Relaxed structures from a DFT study of these cases:
- Fe on Ga's site with added H near the interface of amorphous Al2O3 on amorphous InGaZnO4
- Fe on Ga's site near the interface of amorphous Al2O3 on amorphous InGaZnO4

They can include metastable forms and reference structures, such as a clean host or a free molecule. Learned potentials proposed many of the starting structures, and made any amorphous part.

A periodic cell (Al52FeGa19HIn20O158Zn20, net moment 4 μB), relaxed in r2SCAN:
271
Lattice="11 0 0 0 11 0 0 0 25.6374" pbc="T T T"
O 7.573 9.488 0.212
O 0.278 9.921 0.232
Ga 8.297 3.76 0.305
In 2.569 3.954 0.491
Zn 6.949 0.259 0.687
Zn 3.548 0.547 0.682
O 5.71 7.19 0.656
In 9.41 9.096 1.04
Ga 5.69 5.305 1.074
O 8.971 5.333 1.09
In 3.582 7.524 1.074
O 1.391 7.726 1.126
O 5.838 3.233 1.171
In 10.95 6.15 1.165
O 3.835 5.395 1.305
O 3.081 2.208 1.646
O 9.076 2.666 1.599
Zn 10.979 2.896 1.627
O 3.341 9.823 1.602
O 0.403 0.975 1.731
Zn 1.463 9.649 1.834
O 0.931 4.467 2.169
O 5.823 0.299 2.355
O 8.784 10.615 2.444
O 9.63 7.553 2.523
Ga 5.793 2.131 2.577
O 6.397 5.554 2.861
Zn 8.445 5.822 2.949
Ga 10.358 0.312 3.076
O 4.304 7.703 3.081
Ga 2.837 2.031 3.44
Zn 8.852 2.89 3.499
O 0.388 9.738 3.48
In 4.26 9.885 3.503
O 1.037 6.723 3.673
O 7.157 2.115 3.825
O 4.59 2.699 3.898
Zn 4.995 4.709 3.977
Ga 1.319 4.886 3.956
Ga 10.723 7.99 3.957
In 7.367 10.928 4.112
O 2.897 0.375 4.183
O 9.383 4.56 4.242
Zn 2.861 7.124 4.233
In 6.037 7.329 4.294
O 1.637 3.025 4.374
O 10.104 1.484 4.472
O 3.204 5.203 4.546
O 6.023 9.391 4.456
O 7.937 6.893 4.998
Zn 1.573 10.184 5.034
O 2.928 8.828 5.1
Ga 5.723 2.448 5.501
O 6.184 4.253 5.546
O 8.751 10.083 5.472
Zn 0.099 2.988 5.649
O 10.661 8.152 5.754
O 6.545 0.888 5.909
O 0.846 4.944 5.884
In 8.335 4.993 5.968
O 5.05 6.841 6.126
In 2.772 4.061 6.338
In 9.755 0.575 6.472
O 4.14 2.396 6.601
In 8.674 8.249 6.58
Zn 0.317 6.579 6.74
O 0.811 10.777 6.726
In 3.831 8.299 6.92
Zn 2.711 0.946 7.039
O 9.697 2.673 7.004
O 1.485 2.556 7.161
O 4.086 10.414 7.236
Zn 5.728 5.435 7.332
O 9.444 6.321 7.376
O 1.726 7.723 7.638
In 6.364 10.825 7.632
O 7.457 4.496 7.81
O 7.039 8.803 7.778
Ga 0.799 9.339 7.914
O 3.973 4.579 8.019
O 8.433 0.447 8.132
In 8.093 2.594 8.525
Ga 4.399 2.675 8.547
O 6.09 1.94 8.615
O 10.101 9.082 8.632
In 0.273 3.054 8.803
Zn 8.627 5.529 9.023
O 4.154 8.357 9.033
O 3.286 1.184 9.069
Ga 3.856 10.267 9.14
O 5.836 6.113 9.321
O 1.935 9.805 9.374
O 10.953 1.138 9.561
In 6.297 8.155 9.631
O 9.485 3.823 9.65
Zn 2.233 7.721 9.664
O 5.661 10.481 9.663
Ga 4.279 5.283 9.791
O 1.738 3.904 10.021
In 9.353 10.939 9.984
Zn 1.659 0.567 10.148
Ga 9.979 7.937 10.146
O 8.343 7.05 10.211
O 4.494 3.476 10.32
O 0.487 6.968 10.396
Zn 6.132 1.243 10.519
O 8.076 1.533 10.574
O 3.16 6.379 10.758
Ga 2.936 3.049 11.27
O 9.759 9.393 11.318
In 1.187 5.327 11.555
O 2.209 1.443 11.733
In 9.223 2.843 11.736
O 6.041 8.743 11.696
Fe 4.402 7.616 11.855
O 3.382 9.396 11.898
Zn 7.691 6.285 11.98
O 5.244 1.247 12.206
O 10.965 3.746 12.28
O 8.124 4.506 12.386
Zn 5.041 10.35 12.417
O 2.951 4.335 12.561
O 5.765 6.482 12.724
O 10.141 1.092 12.759
Ga 0.955 1.282 13.062
Ga 9.745 8.951 13.122
O 8.318 7.74 13.243
Zn 4.554 4.993 13.326
Ga 2.222 9.166 13.299
H 2.637 6.446 13.386
O 0.521 8.287 13.442
O 3.161 7.259 13.462
Ga 6.537 8.181 13.625
Ga 5.956 2.031 13.671
O 0.734 5.643 13.669
O 7.811 2.178 13.773
O 1.515 10.773 13.946
O 5.906 3.826 14
Al 0.107 4.037 14.079
Al 7.774 4.067 14.061
O 6.19 10.006 14.055
O 1.036 2.552 14.329
O 9.507 9.946 14.625
Al 0.629 7.012 14.703
In 9.316 1.057 14.788
O 9.468 3.845 14.832
O 3.105 9.184 15.041
O 7.468 5.565 15.069
O 5.322 1.404 15.334
O 4.104 5.687 15.346
O 5.686 7.579 15.32
Al 3.664 7.5 15.414
O 10.189 7.228 15.645
Al 6.175 10.852 15.606
Al 1.972 10.412 15.674
Al 5.813 5.688 15.834
O 1.978 6.789 15.779
O 3.083 3.385 15.86
Al 1.424 2.519 16.082
O 0.682 4.275 16.089
Al 2.473 5.039 16.093
Al 8.622 6.491 16.087
Al 9.815 8.977 16.093
O 7.799 0.29 16.195
O 2.25 0.988 16.31
O 10.542 1.877 16.447
Al 4.611 2.724 16.394
O 8.183 8.243 16.401
O 0.482 9.634 16.376
Al 9.826 3.577 16.658
O 5.743 4.081 16.765
O 5.517 9.752 16.812
Al 6.501 8.212 16.936
O 8.076 2.797 17.218
O 8.937 5.135 17.215
O 3.942 7.665 17.331
O 6.663 6.364 17.389
Al 7.278 4.314 17.618
Al 7.884 1.135 17.747
O 2.727 10.143 17.671
O 4.309 1.904 17.917
O 2.523 5.206 17.87
Al 4.197 9.311 17.879
Al 2.639 1.05 18.141
O 1.541 2.573 18.063
Al 0.98 9.573 18.089
Al 2.716 6.868 18.36
O 10.321 3.503 18.495
Al 10.884 1.782 18.637
Al 1.152 4.3 18.641
O 1.365 7.947 18.593
O 10.175 9.09 18.554
O 6.494 0.524 18.661
O 9.319 0.801 18.729
O 6.721 8.489 18.725
O 0.874 0.199 18.828
O 0.115 5.744 18.899
Al 9.451 5.036 19.211
Al 7.197 6.778 19.153
O 7.465 4.717 19.337
O 8.934 6.827 19.344
Al 10.682 7.433 19.286
Al 5.122 1.502 19.47
O 4.544 9.344 19.653
Al 9.47 10.301 19.652
Al 6.38 9.964 19.799
O 3.336 0.88 19.885
O 3.456 6.736 19.964
O 1.873 4.239 20.349
O 0.44 1.913 20.446
O 5.947 6.378 20.357
O 5.98 2.793 20.458
O 7.99 10.17 20.518
Al 0.971 0.199 20.718
Al 6.154 4.613 20.785
Al 4.845 7.756 20.754
O 5.563 0.345 20.888
O 9.769 4.7 20.944
O 2.062 9.758 20.854
O 0.097 7.476 21.014
Al 3.753 10.47 20.959
Al 2.947 5.467 21.069
O 10.439 10.371 21.081
Al 1.293 2.994 21.478
O 6.202 8.769 21.471
O 4.377 4.567 21.64
Al 6.593 1.652 21.82
Al 0.054 5.777 21.814
Al 1.66 8.171 21.775
O 3.611 8.249 22.013
Al 7.588 9.611 22.146
O 8.26 2.336 22.249
O 1.823 6.279 22.162
O 7.185 4.85 22.302
Al 8.866 4.187 22.388
O 0.996 0.473 22.535
O 2.691 2.452 22.497
O 0.439 3.976 22.639
O 3.864 10.932 22.769
Al 4.141 3.364 22.917
Al 10.605 10.243 22.871
O 6.987 0.1 23.015
O 9.062 9.078 22.995
O 5.607 2.391 23.131
O 9.786 5.934 23.095
Al 2.466 0.855 23.31
O 0.767 8.862 23.275
O 5.025 6.441 23.605
Al 4.147 7.912 23.637
Al 6.579 5.76 23.706
Al 9.281 7.46 23.762
Al 5.348 10.833 23.751
Al 8.697 1.72 23.872
O 9.995 0.534 24.187
O 9.309 3.541 24.202
O 7.581 7.166 24.19
Al 0.093 3.947 24.33
O 5.36 9.126 24.254
O 4.055 3.476 24.684
O 2.831 8.057 24.767
O 2.147 0.542 24.971
Al 5.709 2.645 25.023
Al 1.046 8.4 25.01
O 6.694 4.61 25.095
O 5.195 0.813 25.238
O 7.498 1.955 25.181
O 0.992 5.161 25.212
O 10.268 7.668 25.227
Al 6.562 8.224 25.2
O 0.583 2.586 25.338
Al 0.439 0.752 25.499

A periodic cell (Al52FeGa19HIn20O158Zn20, net moment 4 μB), relaxed in r2SCAN:
271
Lattice="11 0 0 0 11 0 0 0 25.6374" pbc="T T T"
O 7.581 9.505 0.2
O 0.291 9.942 0.225
Ga 8.298 3.78 0.308
In 2.57 3.964 0.488
O 5.705 7.199 0.641
Zn 6.985 0.281 0.71
Zn 3.566 0.558 0.686
In 9.418 9.12 1.036
Ga 5.689 5.311 1.066
O 8.965 5.355 1.086
In 3.575 7.531 1.073
O 1.393 7.745 1.124
O 5.85 3.246 1.162
In 10.949 6.169 1.169
O 3.836 5.403 1.298
O 3.088 2.222 1.638
O 9.082 2.685 1.595
Zn 10.984 2.916 1.641
O 3.339 9.833 1.589
O 0.403 0.993 1.736
Zn 1.462 9.667 1.843
O 0.932 4.493 2.162
O 5.812 0.318 2.344
O 8.766 10.656 2.413
O 9.63 7.576 2.511
Ga 5.772 2.15 2.572
O 6.376 5.56 2.85
Zn 8.433 5.852 2.946
Ga 10.34 0.334 3.075
O 4.263 7.714 3.08
Ga 2.817 2.044 3.432
Zn 8.828 2.91 3.491
O 0.371 9.758 3.48
In 4.242 9.896 3.498
O 1.021 6.736 3.684
O 7.135 2.135 3.823
O 4.566 2.715 3.888
Zn 4.955 4.723 3.957
Ga 1.307 4.895 3.962
Ga 10.709 8.007 3.958
In 7.336 10.953 4.104
O 2.88 0.383 4.162
O 9.358 4.574 4.243
O 1.598 3.029 4.341
Zn 2.84 7.14 4.27
In 6.003 7.338 4.267
O 6.005 9.401 4.442
O 10.078 1.505 4.475
O 3.173 5.211 4.559
O 7.91 6.91 4.944
Zn 1.564 10.207 5.033
O 2.919 8.85 5.13
O 8.745 10.093 5.416
Ga 5.678 2.455 5.502
O 6.133 4.27 5.536
Zn 0.084 2.987 5.628
O 10.624 8.155 5.756
O 6.506 0.898 5.912
O 0.816 4.934 5.894
In 8.258 5.015 5.936
O 5.019 6.844 6.096
In 2.765 4.087 6.38
In 9.735 0.564 6.454
In 8.608 8.279 6.531
O 4.109 2.376 6.594
Zn 0.227 6.559 6.723
O 0.797 10.777 6.729
In 3.841 8.296 6.939
Zn 2.712 0.938 7.063
O 1.478 2.545 7.141
O 9.701 2.659 7.052
Zn 5.615 5.387 7.306
O 4.08 10.399 7.318
O 9.332 6.359 7.357
O 1.686 7.685 7.628
In 6.271 10.853 7.653
O 7.427 4.413 7.778
O 6.995 8.856 7.769
Ga 0.791 9.324 7.9
O 8.361 0.473 8.088
O 3.956 4.541 8.073
In 8.053 2.594 8.537
Ga 4.325 2.717 8.575
O 10.047 9.127 8.559
O 6.011 1.933 8.66
In 0.189 3.022 8.707
Zn 8.447 5.58 8.975
O 3.248 1.181 9.089
O 4.138 8.318 9.059
O 5.934 6.123 9.167
Ga 3.791 10.206 9.234
O 1.879 9.778 9.382
O 10.885 1.167 9.599
Zn 2.172 7.458 9.555
In 6.265 8.168 9.623
O 9.57 4.045 9.729
O 5.619 10.412 9.799
In 9.3 10.922 9.89
Ga 9.855 7.984 10.041
Zn 1.609 0.562 10.124
O 1.497 3.979 10.054
Ga 4.647 5.302 10.179
O 8.234 7.104 10.208
O 0.294 6.911 10.261
O 4.381 3.451 10.416
Zn 6.022 1.275 10.521
O 8.012 1.546 10.514
O 3.195 6.35 10.699
Ga 2.708 3.171 11.208
In 0.092 5.098 11.192
O 9.707 9.402 11.258
O 2.131 1.502 11.697
Fe 4.185 7.529 11.847
O 3.378 9.44 11.802
In 9.043 2.615 11.91
O 5.492 5.913 11.892
Zn 7.502 6.263 11.93
O 5.927 8.502 11.945
O 5.255 1.208 12.247
O 10.847 3.43 12.346
O 8.251 4.563 12.416
Zn 5.049 10.312 12.361
O 2.925 4.203 12.744
O 10.101 0.905 12.83
H 2.18 4.806 12.943
Ga 0.922 1.229 13.04
Ga 9.801 8.943 13.043
O 8.325 7.725 13.19
O 0.573 8.259 13.309
Ga 2.306 9.138 13.285
Zn 4.552 5.021 13.379
O 0.607 5.504 13.412
O 3.342 7.357 13.461
Ga 5.951 2.022 13.687
Ga 6.708 8.429 13.729
O 7.831 2.162 13.759
O 1.539 10.736 13.923
O 5.945 3.828 13.966
Al 0.07 3.949 14.112
Al 7.784 4.087 14.061
O 6.292 10.189 14.066
O 1.013 2.471 14.344
Al 0.689 6.894 14.445
O 9.507 9.862 14.59
In 9.344 0.977 14.842
O 9.437 3.825 14.873
O 7.477 5.583 15.046
O 3.14 9.218 15.072
O 5.8 7.619 15.234
O 4.182 5.701 15.318
Al 3.667 7.502 15.298
O 5.358 1.456 15.382
O 10.269 7.152 15.462
O 1.989 6.718 15.584
Al 1.981 10.414 15.66
Al 6.201 10.916 15.667
O 3.107 3.395 15.839
Al 5.858 5.732 15.87
O 0.7 4.272 15.993
Al 8.727 6.439 15.993
Al 9.921 8.877 15.992
Al 1.448 2.515 16.081
Al 2.489 5.044 16.057
O 7.841 0.292 16.235
O 2.266 0.983 16.316
Al 4.627 2.76 16.424
O 8.302 8.169 16.399
O 0.5 9.625 16.381
O 10.547 1.869 16.477
Al 9.803 3.55 16.683
O 5.77 4.107 16.771
O 5.569 9.729 16.796
Al 6.61 8.226 16.932
O 8.083 2.799 17.247
O 8.943 5.141 17.198
O 3.934 7.649 17.261
O 6.641 6.399 17.405
Al 7.296 4.322 17.637
O 2.756 10.143 17.687
Al 7.911 1.141 17.79
O 2.514 5.226 17.826
Al 4.218 9.284 17.837
O 4.312 1.932 17.935
O 1.558 2.596 18.046
Al 2.651 1.043 18.149
Al 1.005 9.575 18.105
Al 2.755 6.87 18.352
O 10.337 3.515 18.491
O 6.495 0.53 18.648
Al 10.908 1.791 18.641
O 1.394 7.932 18.566
O 10.234 9.097 18.621
Al 1.176 4.311 18.654
O 6.806 8.52 18.713
O 0.905 0.219 18.82
O 9.345 0.813 18.759
O 0.133 5.746 18.899
Al 9.475 5.046 19.233
Al 7.231 6.8 19.157
O 7.496 4.729 19.343
Al 10.713 7.438 19.301
O 8.964 6.828 19.359
Al 5.128 1.506 19.481
O 4.577 9.327 19.622
Al 9.493 10.307 19.677
Al 6.401 9.969 19.798
O 3.349 0.876 19.891
O 3.49 6.731 19.951
O 1.905 4.251 20.345
O 5.974 6.39 20.347
O 0.472 1.933 20.439
O 6.004 2.797 20.453
O 8.005 10.203 20.529
Al 0.998 0.215 20.72
Al 6.173 4.622 20.788
Al 4.871 7.761 20.752
O 2.071 9.758 20.836
O 5.575 0.344 20.88
O 9.8 4.697 20.956
O 0.126 7.475 21.024
Al 3.771 10.453 20.956
Al 2.974 5.479 21.073
O 10.461 10.403 21.098
Al 1.32 3.008 21.483
O 6.229 8.776 21.454
O 4.403 4.574 21.63
Al 6.611 1.654 21.824
Al 0.083 5.783 21.835
Al 1.676 8.186 21.783
O 3.635 8.278 21.998
O 8.275 2.346 22.249
O 1.859 6.295 22.166
Al 7.604 9.626 22.151
O 7.202 4.865 22.298
Al 8.877 4.199 22.394
O 1.027 0.493 22.531
O 2.719 2.465 22.489
O 0.482 4 22.646
O 3.882 10.938 22.764
Al 4.163 3.379 22.917
Al 10.627 10.267 22.881
O 6.992 0.11 23.011
O 9.079 9.093 22.993
O 5.625 2.404 23.126
O 9.799 5.949 23.096
Al 2.494 0.872 23.312
O 0.786 8.883 23.274
O 5.034 6.453 23.565
Al 4.157 7.924 23.631
Al 6.588 5.776 23.701
Al 9.29 7.475 23.764
Al 5.36 10.841 23.758
Al 8.719 1.743 23.875
O 10.017 0.557 24.183
O 9.326 3.558 24.194
O 7.587 7.183 24.184
O 5.371 9.132 24.245
Al 0.108 3.966 24.335
O 4.068 3.492 24.68
O 2.838 8.06 24.756
O 2.164 0.565 24.971
Al 5.721 2.654 25.021
Al 1.055 8.416 25.012
O 6.7 4.624 25.083
O 5.208 0.827 25.235
O 7.514 1.971 25.177
O 0.998 5.186 25.209
O 10.278 7.688 25.222
Al 6.57 8.239 25.201
O 0.597 2.607 25.343
Al 0.459 0.774 25.507

A periodic cell (Al52FeGa19HIn20O158Zn20, net moment 4 μB), relaxed in r2SCAN:
271
Lattice="11 0 0 0 11 0 0 0 25.6374" pbc="T T T"
O 7.582 9.495 0.206
O 0.284 9.926 0.231
Ga 8.298 3.768 0.312
In 2.57 3.953 0.498
O 5.701 7.198 0.648
Zn 6.96 0.267 0.677
Zn 3.555 0.543 0.674
In 9.415 9.095 1.05
Ga 5.691 5.309 1.07
O 8.968 5.343 1.09
In 3.57 7.519 1.079
O 1.386 7.728 1.126
O 5.847 3.232 1.166
In 10.952 6.149 1.172
O 3.838 5.392 1.306
O 3.081 2.203 1.635
O 9.082 2.671 1.597
Zn 10.985 2.896 1.641
O 3.345 9.815 1.583
O 0.407 0.974 1.737
Zn 1.467 9.649 1.843
O 0.936 4.472 2.173
O 5.826 0.29 2.333
O 8.797 10.614 2.444
O 9.647 7.551 2.529
Ga 5.798 2.12 2.566
O 6.389 5.553 2.852
Zn 8.446 5.824 2.956
Ga 10.371 0.301 3.088
O 4.278 7.697 3.087
Ga 2.835 2.017 3.432
Zn 8.853 2.876 3.502
O 0.404 9.729 3.5
In 4.267 9.874 3.487
O 1.052 6.716 3.698
O 7.159 2.092 3.818
O 4.588 2.678 3.881
Zn 4.974 4.691 3.954
Ga 1.329 4.872 3.973
Ga 10.736 7.98 3.973
O 2.897 0.35 4.147
In 7.373 10.918 4.112
O 9.374 4.55 4.24
Zn 2.87 7.117 4.293
In 6.024 7.315 4.279
O 1.626 3.004 4.356
O 6.03 9.379 4.437
O 10.103 1.47 4.484
O 3.198 5.183 4.565
O 7.927 6.876 4.976
Zn 1.603 10.179 5.051
O 2.959 8.826 5.156
O 8.768 10.053 5.447
Ga 5.705 2.419 5.493
O 6.162 4.23 5.51
Zn 0.128 2.945 5.656
O 10.651 8.115 5.776
O 6.557 0.875 5.923
O 0.845 4.909 5.904
In 8.3 4.975 5.951
O 5.046 6.827 6.112
In 2.79 4.05 6.389
In 9.763 0.531 6.47
O 4.132 2.32 6.585
In 8.647 8.227 6.559
O 0.83 10.747 6.748
Zn 0.272 6.532 6.753
O 9.726 2.626 7.033
In 3.87 8.27 6.972
Zn 2.727 0.916 7.114
O 1.498 2.526 7.185
Zn 5.66 5.359 7.287
O 9.379 6.302 7.395
O 4.115 10.364 7.359
O 1.727 7.674 7.657
In 6.323 10.82 7.658
O 7.432 4.383 7.759
O 7.031 8.817 7.776
Ga 0.823 9.308 7.932
O 4.025 4.506 8.035
O 8.42 0.417 8.122
In 8.072 2.54 8.523
Ga 4.394 2.698 8.546
O 10.117 9.068 8.648
O 6.055 1.877 8.655
In 0.179 3.024 8.756
Zn 8.464 5.521 9.017
O 3.312 1.176 9.123
O 4.173 8.273 9.122
O 6.06 6.128 9.165
Ga 3.851 10.188 9.274
O 1.936 9.771 9.405
O 10.938 1.128 9.599
Zn 2.249 7.555 9.607
O 9.406 3.818 9.697
In 6.355 8.176 9.656
O 5.684 10.378 9.795
O 1.543 3.981 10.002
In 9.348 10.904 9.962
Zn 1.664 0.564 10.146
Ga 9.983 7.938 10.153
Ga 4.914 5.254 10.256
O 8.349 7.069 10.256
O 4.506 3.438 10.391
O 0.486 6.941 10.413
Zn 6.072 1.234 10.544
O 8.027 1.461 10.574
O 3.327 6.294 10.683
Ga 2.8 3.159 11.146
O 9.77 9.387 11.331
H 3.011 5.626 11.429
In 0.693 5.219 11.551
O 2.162 1.548 11.706
In 9.094 2.758 11.774
O 3.432 9.476 11.804
O 5.554 5.936 11.94
Fe 4.346 7.61 11.909
Zn 7.619 6.315 12.008
O 6.046 8.558 11.965
O 5.209 1.24 12.235
O 10.889 3.514 12.362
O 2.766 4.564 12.368
O 8.189 4.556 12.426
Zn 5.067 10.348 12.436
O 10.086 0.999 12.802
Ga 0.903 1.312 13.018
Ga 9.831 9.01 13.14
O 8.376 7.758 13.279
Ga 2.314 9.154 13.266
Zn 4.374 5.002 13.377
O 3.337 7.39 13.432
O 0.579 8.301 13.399
O 0.335 5.624 13.61
Ga 5.906 2.065 13.672
O 7.764 2.193 13.732
Ga 6.757 8.463 13.789
O 1.551 10.788 13.855
O 5.851 3.877 13.969
Al 7.742 4.073 14.059
O 6.292 10.214 14.089
Al 0.023 3.977 14.159
O 1.009 2.515 14.359
Al 0.612 6.992 14.608
O 9.51 9.941 14.674
In 9.299 1.07 14.809
O 9.393 3.739 14.898
O 7.483 5.595 15.037
O 3.131 9.256 15.058
O 5.76 7.627 15.221
O 4.147 5.723 15.306
Al 3.659 7.535 15.282
O 5.321 1.478 15.369
O 1.99 6.766 15.627
Al 1.962 10.474 15.587
O 10.247 7.262 15.672
Al 6.188 10.959 15.682
O 3.085 3.426 15.822
Al 5.841 5.722 15.817
O 0.671 4.29 16.037
Al 8.672 6.51 16.041
Al 1.426 2.534 16.097
Al 2.466 5.073 16.059
O 7.822 0.354 16.238
Al 9.866 8.991 16.163
O 2.272 1.01 16.307
Al 4.604 2.782 16.41
O 8.198 8.248 16.372
O 0.53 9.689 16.354
O 10.546 1.883 16.512
Al 9.779 3.561 16.706
O 5.754 4.122 16.75
O 5.542 9.763 16.793
Al 6.527 8.231 16.93
O 8.925 5.162 17.198
O 8.062 2.831 17.286
O 3.941 7.684 17.268
O 6.635 6.398 17.377
Al 7.268 4.361 17.63
O 2.772 10.194 17.725
Al 7.89 1.171 17.802
O 2.51 5.246 17.829
O 4.31 1.966 17.931
Al 4.214 9.318 17.854
Al 2.657 1.071 18.145
O 1.557 2.609 18.051
Al 1.039 9.616 18.059
Al 2.742 6.898 18.339
O 10.329 3.534 18.504
O 1.378 7.973 18.548
O 10.175 9.117 18.467
Al 10.892 1.802 18.623
Al 1.159 4.329 18.64
O 6.477 0.541 18.651
O 6.741 8.515 18.712
O 0.878 0.224 18.818
O 9.325 0.828 18.761
O 0.119 5.771 18.873
Al 9.459 5.074 19.211
Al 7.204 6.806 19.154
Al 10.701 7.461 19.25
O 7.47 4.773 19.339
O 8.947 6.866 19.324
Al 5.122 1.535 19.479
O 4.559 9.355 19.641
Al 9.485 10.303 19.632
Al 6.384 9.981 19.799
O 3.345 0.917 19.892
O 3.463 6.755 19.945
O 1.879 4.266 20.338
O 0.453 1.935 20.433
O 5.95 6.409 20.357
O 6 2.821 20.452
O 8.004 10.178 20.502
Al 0.979 0.218 20.706
Al 6.157 4.642 20.794
Al 4.849 7.781 20.754
O 2.076 9.778 20.839
O 5.573 0.37 20.882
O 9.776 4.732 20.936
Al 3.763 10.495 20.947
O 0.116 7.503 20.979
Al 2.952 5.492 21.062
O 10.459 10.363 21.058
Al 1.296 3.017 21.472
O 6.207 8.796 21.461
O 4.378 4.585 21.63
Al 6.605 1.675 21.823
Al 0.057 5.809 21.806
Al 1.668 8.196 21.768
O 3.614 8.258 22.01
Al 7.598 9.632 22.137
O 8.273 2.356 22.246
O 1.823 6.301 22.152
O 7.195 4.872 22.3
Al 8.881 4.214 22.389
O 1 0.488 22.519
O 2.691 2.474 22.493
O 0.435 3.994 22.633
O 3.869 10.95 22.756
Al 4.143 3.385 22.917
Al 10.612 10.256 22.86
O 6.988 0.116 23.003
O 9.068 9.094 22.983
O 5.613 2.418 23.122
O 9.785 5.964 23.078
Al 2.468 0.871 23.302
O 0.772 8.875 23.267
O 5.027 6.447 23.587
Al 4.146 7.916 23.638
Al 6.582 5.773 23.709
Al 5.351 10.839 23.742
Al 9.278 7.48 23.764
Al 8.715 1.743 23.87
O 10.005 0.546 24.175
O 9.317 3.562 24.2
O 7.579 7.182 24.189
O 5.36 9.133 24.246
Al 0.104 3.949 24.331
O 4.058 3.488 24.682
O 2.827 8.053 24.762
O 2.15 0.548 24.961
Al 5.714 2.655 25.018
Al 1.045 8.406 25.009
O 6.695 4.62 25.092
O 5.199 0.824 25.223
O 7.506 1.966 25.171
O 0.996 5.165 25.211
O 10.27 7.677 25.223
Al 6.56 8.238 25.202
O 0.585 2.588 25.34
Al 0.446 0.755 25.504
